Relaxed structures from a DFT study of a single Ru adatom on bare C54-TiSi2(001)

They can include metastable forms and reference structures, such as a clean host or a free molecule. Learned potentials proposed many of the starting structures, and made any amorphous part.

A clean slab (64 Si and 32 Ti atoms), relaxed in r2SCAN+rVV10 with the first 48 atoms held:
96
Lattice="12.5473 0 0 -1.763 12.492 0 0 0 22" pbc="T T F"
Si 4.962 0.254 2
Ti 2.242 0.781 2
Si 12.07 1.307 2
Si 9.447 1.815 2
Ti 6.727 2.342 2
Si 4.008 2.869 2
Si 1.384 3.377 2
Ti 11.212 3.904 2
Si 8.493 4.43 2
Si 5.869 4.939 2
Ti 3.15 5.465 2
Si 0.43 5.992 2
Si 10.354 6.5 2
Ti 7.634 7.027 2
Si 4.915 7.553 2
Si 2.292 8.062 2
Ti -0.428 8.588 2
Si 9.4 9.115 2
Si 6.776 9.623 2
Ti 4.057 10.15 2
Si 1.338 10.676 2
Si -1.286 11.184 2
Ti 8.542 11.711 2
Si 5.822 12.238 2
Ti 0 0 4.127
Si 9.828 0.527 4.127
Si 7.204 1.035 4.127
Ti 4.485 1.562 4.127
Si 1.765 2.088 4.127
Si 11.689 2.596 4.127
Ti 8.97 3.123 4.127
Si 6.25 3.65 4.127
Si 3.627 4.158 4.127
Ti 0.907 4.684 4.127
Si 10.735 5.211 4.127
Si 8.111 5.719 4.127
Ti 5.392 6.246 4.127
Si 2.673 6.773 4.127
Si 0.049 7.281 4.127
Ti 9.877 7.807 4.127
Si 7.158 8.334 4.127
Si 4.534 8.842 4.127
Ti 1.815 9.369 4.127
Si -0.905 9.896 4.127
Si 9.019 10.404 4.127
Ti 6.299 10.93 4.127
Si 3.58 11.457 4.127
Si 0.956 11.965 4.127
Ti 6.274 0 6.246
Ti 2.696 3.123 6.246
Ti -0.882 6.246 6.246
Ti 8.088 9.369 6.246
Si 3.537 0.581 6.291
Si 0.907 1.071 6.262
Ti 10.758 1.562 6.35
Si 8.063 2.052 6.262
Si 5.433 2.542 6.291
Si -0.041 3.704 6.291
Si 9.876 4.194 6.262
Ti 7.181 4.684 6.35
Si 4.485 5.175 6.262
Si 1.855 5.665 6.291
Si 8.929 6.827 6.291
Si 6.299 7.317 6.262
Ti 3.603 7.807 6.35
Si 0.908 8.298 6.262
Si 10.825 8.788 6.291
Si 5.351 9.95 6.291
Si 2.721 10.44 6.262
Ti 0.026 10.93 6.35
Si 9.877 11.421 6.262
Si 7.247 11.911 6.291
Si 11.293 0.033 8.391
Ti 8.607 0.732 8.389
Ti 0.363 2.391 8.389
Si 10.224 3.09 8.391
Si 7.715 3.156 8.391
Ti 5.03 3.855 8.389
Ti 9.332 5.514 8.389
Si 6.646 6.213 8.391
Si 4.138 6.279 8.391
Ti 1.452 6.978 8.389
Ti 5.755 8.637 8.389
Si 3.069 9.336 8.391
Si 0.56 9.402 8.391
Ti 10.422 10.101 8.389
Ti 2.177 11.76 8.389
Si -0.509 12.459 8.391
Si 5.853 1.175 8.468
Si 3.117 1.948 8.468
Si 2.275 4.298 8.468
Si -0.461 5.071 8.468
Si 11.245 7.421 8.468
Si 8.509 8.194 8.468
Si 7.667 10.544 8.468
Si 4.931 11.317 8.468

A clean slab (64 Si and 32 Ti atoms), relaxed in rev-vdW-DF2 with the first 48 atoms held:
96
Lattice="12.5473 0 0 -1.763 12.492 0 0 0 22" pbc="T T F"
Si 4.962 0.254 2
Ti 2.242 0.781 2
Si 12.07 1.307 2
Si 9.447 1.815 2
Ti 6.727 2.342 2
Si 4.008 2.869 2
Si 1.384 3.377 2
Ti 11.212 3.904 2
Si 8.493 4.43 2
Si 5.869 4.939 2
Ti 3.15 5.465 2
Si 0.43 5.992 2
Si 10.354 6.5 2
Ti 7.634 7.027 2
Si 4.915 7.553 2
Si 2.292 8.062 2
Ti -0.428 8.588 2
Si 9.4 9.115 2
Si 6.776 9.623 2
Ti 4.057 10.15 2
Si 1.338 10.676 2
Si -1.286 11.184 2
Ti 8.542 11.711 2
Si 5.822 12.238 2
Ti 0 0 4.127
Si 9.828 0.527 4.127
Si 7.204 1.035 4.127
Ti 4.485 1.562 4.127
Si 1.765 2.088 4.127
Si 11.689 2.596 4.127
Ti 8.97 3.123 4.127
Si 6.25 3.65 4.127
Si 3.627 4.158 4.127
Ti 0.907 4.684 4.127
Si 10.735 5.211 4.127
Si 8.111 5.719 4.127
Ti 5.392 6.246 4.127
Si 2.673 6.773 4.127
Si 0.049 7.281 4.127
Ti 9.877 7.807 4.127
Si 7.158 8.334 4.127
Si 4.534 8.842 4.127
Ti 1.815 9.369 4.127
Si -0.905 9.896 4.127
Si 9.019 10.404 4.127
Ti 6.299 10.93 4.127
Si 3.58 11.457 4.127
Si 0.956 11.965 4.127
Ti 6.274 0 6.266
Si 3.543 0.575 6.304
Si 0.908 1.062 6.28
Si 8.061 2.061 6.28
Si 5.427 2.548 6.304
Ti 2.696 3.123 6.266
Si -0.034 3.698 6.304
Si 9.878 4.185 6.28
Si 4.484 5.184 6.28
Si 1.849 5.671 6.304
Ti -0.882 6.246 6.266
Si 8.935 6.821 6.304
Si 6.301 7.308 6.28
Si 0.906 8.307 6.28
Si 10.819 8.794 6.304
Ti 8.088 9.369 6.266
Si 5.358 9.944 6.304
Si 2.723 10.431 6.28
Si 9.876 11.43 6.28
Si 7.241 11.917 6.304
Ti 10.758 1.562 6.353
Ti 7.181 4.684 6.353
Ti 3.603 7.807 6.353
Ti 0.026 10.93 6.353
Si 11.284 0.065 8.426
Ti 8.599 0.74 8.418
Ti 0.371 2.383 8.418
Si 10.233 3.058 8.426
Si 7.706 3.188 8.426
Ti 5.022 3.863 8.418
Ti 9.34 5.506 8.418
Si 6.655 6.181 8.426
Si 4.129 6.311 8.426
Ti 1.444 6.986 8.418
Ti 5.763 8.629 8.418
Si 3.078 9.304 8.426
Si 0.551 9.434 8.426
Ti 10.414 10.109 8.418
Ti 2.185 11.752 8.418
Si -0.5 12.427 8.426
Si 5.841 1.189 8.497
Si 3.129 1.934 8.497
Si 2.264 4.312 8.497
Si -0.449 5.057 8.497
Si 11.233 7.435 8.497
Si 8.521 8.18 8.497
Si 7.656 10.558 8.497
Si 4.943 11.303 8.497

A clean slab (64 Si and 32 Ti atoms), relaxed in RPBE with the first 48 atoms held:
96
Lattice="12.5473 0 0 -1.763 12.492 0 0 0 22" pbc="T T F"
Si 4.962 0.254 2
Ti 2.242 0.781 2
Si 12.07 1.307 2
Si 9.447 1.815 2
Ti 6.727 2.342 2
Si 4.008 2.869 2
Si 1.384 3.377 2
Ti 11.212 3.904 2
Si 8.493 4.43 2
Si 5.869 4.939 2
Ti 3.15 5.465 2
Si 0.43 5.992 2
Si 10.354 6.5 2
Ti 7.634 7.027 2
Si 4.915 7.553 2
Si 2.292 8.062 2
Ti -0.428 8.588 2
Si 9.4 9.115 2
Si 6.776 9.623 2
Ti 4.057 10.15 2
Si 1.338 10.676 2
Si -1.286 11.184 2
Ti 8.542 11.711 2
Si 5.822 12.238 2
Ti 0 0 4.127
Si 9.828 0.527 4.127
Si 7.204 1.035 4.127
Ti 4.485 1.562 4.127
Si 1.765 2.088 4.127
Si 11.689 2.596 4.127
Ti 8.97 3.123 4.127
Si 6.25 3.65 4.127
Si 3.627 4.158 4.127
Ti 0.907 4.684 4.127
Si 10.735 5.211 4.127
Si 8.111 5.719 4.127
Ti 5.392 6.246 4.127
Si 2.673 6.773 4.127
Si 0.049 7.281 4.127
Ti 9.877 7.807 4.127
Si 7.158 8.334 4.127
Si 4.534 8.842 4.127
Ti 1.815 9.369 4.127
Si -0.905 9.896 4.127
Si 9.019 10.404 4.127
Ti 6.299 10.93 4.127
Si 3.58 11.457 4.127
Si 0.956 11.965 4.127
Ti 6.274 0 6.287
Si 3.537 0.571 6.329
Si 0.918 1.06 6.304
Si 8.052 2.063 6.304
Si 5.432 2.552 6.329
Ti 2.696 3.123 6.287
Si -0.04 3.694 6.329
Si 9.888 4.183 6.304
Si 4.474 5.186 6.304
Si 1.855 5.675 6.329
Ti -0.882 6.246 6.287
Si 8.93 6.817 6.329
Si 6.31 7.306 6.304
Si 0.897 8.309 6.304
Si 10.824 8.798 6.329
Ti 8.088 9.369 6.287
Si 5.352 9.94 6.329
Si 2.733 10.428 6.304
Si 9.866 11.432 6.304
Si 7.247 11.921 6.329
Ti 10.758 1.562 6.363
Ti 7.181 4.684 6.363
Ti 3.603 7.807 6.363
Ti 0.026 10.93 6.363
Si 11.281 0.082 8.461
Ti 8.594 0.742 8.475
Si 5.84 1.199 8.528
Si 3.13 1.923 8.528
Ti 0.375 2.381 8.475
Si 10.236 3.041 8.461
Si 7.703 3.205 8.461
Ti 5.017 3.865 8.475
Si 2.263 4.322 8.528
Si -0.448 5.046 8.528
Ti 9.345 5.504 8.475
Si 6.658 6.164 8.461
Si 4.126 6.328 8.461
Ti 1.439 6.988 8.475
Si 11.232 7.445 8.528
Si 8.522 8.169 8.528
Ti 5.768 8.627 8.475
Si 3.081 9.287 8.461
Si 0.548 9.451 8.461
Ti 10.409 10.111 8.475
Si 7.655 10.568 8.528
Si 4.944 11.293 8.528
Ti 2.19 11.75 8.475
Si -0.497 12.41 8.461
